Relaxed structures: Fm-3m SrS(100) on Fm-3m SrSe(100)

1 cell of SrS(100) on 1 of SrSe(100), with [01-1] along [011]; the film is strained by +3.8% and +3.8% in the plane and −1.2% along its normal. The learned potential PET-MAD placed the film on the substrate, for up to three pairs of terminations. DFT then relaxed up to 6 Å on each side of the interface, with the rest of the substrate held and the rest of the film rigid, and the same atoms of each slab alone.

The interface (6 S, 6 Se and 12 Sr atoms), relaxed in r2SCAN+rVV10:
24
Lattice="4.4203 0 0 0 4.4203 0 0 0 48" pbc="T T F"
Se 0.001 0.004 7.237
Sr 2.212 2.214 7.319
Sr 0.005 0.005 10.356
Se 2.211 2.214 10.382
Se 0 0 13.492
Sr 2.21 2.21 13.492
Sr 0 0 16.618
Se 2.21 2.21 16.618
Sr 2.211 2.206 19.729
Se 0.001 4.418 19.738
Se 2.212 2.204 22.837
Sr 0.004 4.411 22.873
Sr 2.217 2.198 25.912
S 0.001 4.414 25.883
S 2.213 2.2 28.867
Sr 0.005 4.41 28.869
Sr 2.212 2.198 31.843
S 0.002 4.408 31.843
S 2.212 2.198 34.82
Sr 0.002 4.408 34.82
Sr 2.219 2.203 37.808
S 0.002 4.41 37.798
Sr 0.004 4.409 40.71
S 2.213 2.199 40.763

The strained slab of Fm-3m SrS(100) alone (6 S and 6 Sr atoms), relaxed in r2SCAN+rVV10:
12
Lattice="4.4203 0 0 0 4.4203 0 0 0 28" pbc="T T F"
Sr 2.215 2.198 6.623
S 0.004 4.409 6.568
S 2.212 2.2 9.537
Sr 0.003 4.41 9.521
Sr 2.212 2.198 12.513
S 0.002 4.408 12.513
S 2.212 2.198 15.49
Sr 0.002 4.408 15.49
Sr 2.219 2.203 18.478
S 0.002 4.41 18.467
S 2.213 2.199 21.432
Sr 0.004 4.409 21.38
